Relaxed point defects in PtNi4 (I4/m)

Each is one defect in a periodic cell, named by the atoms that it adds and removes. Nearby atoms may have rearranged, and its site needn't be the most stable one. Unless it was free, the lattice is the bulk crystal's, which may come from another functional.

One interstitial H atom (HNi32Pt8, net moment 27.4 μB), relaxed in r2SCAN with the lattice free:
41
Lattice="-5.6869 5.6869 0 5.6869 5.6869 0 0 -17.0607 -7.2247" pbc="T T T"
Ni 2.261 -12.544 -7.181
Ni 3.433 -10.206 -7.181
Ni 1.737 -10.821 -5.419
Ni -0.54 -9.64 -5.421
Pt -2.836 -8.548 -5.413
Pt 2.844 -8.515 -5.413
Ni -5.14 -7.426 -5.42
Ni 0.548 -7.423 -5.421
Ni -1.73 -6.242 -5.419
Ni 3.958 -6.23 -5.418
Ni 1.737 -5.146 -5.418
Ni -0.54 -3.95 -5.42
Pt -0.013 -5.691 -3.627
Ni -2.298 -4.578 -3.622
Ni 3.401 -4.578 -3.621
Ni -4.575 -3.389 -3.619
Ni 1.109 -3.388 -3.619
Ni -1.102 -2.301 -3.619
Ni 4.582 -2.3 -3.619
Ni -3.393 -1.111 -3.621
Ni 2.305 -1.111 -3.622
Pt 0.02 0.002 -3.627
Ni -1.671 -0.587 -1.859
Ni -4.009 0.585 -1.859
Ni 0.558 -1.74 -1.814
Ni 1.738 0.54 -1.81
Ni -0.532 1.735 -1.812
Ni 5.136 1.738 -1.814
Pt 2.839 2.83 -1.815
Pt -2.831 2.855 -1.815
Ni 0.539 3.95 -1.812
Ni -1.73 5.145 -1.81
H 2.847 5.686 -0.908
Ni 1.108 2.288 -0.001
Ni -1.101 3.397 -0.001
Ni -3.38 4.576 -0.006
Pt -5.671 5.678 0
Pt -0.009 5.694 0
Ni -2.299 6.795 -0.006
Ni 1.111 7.994 -0.003
Ni -1.104 9.065 -0.003
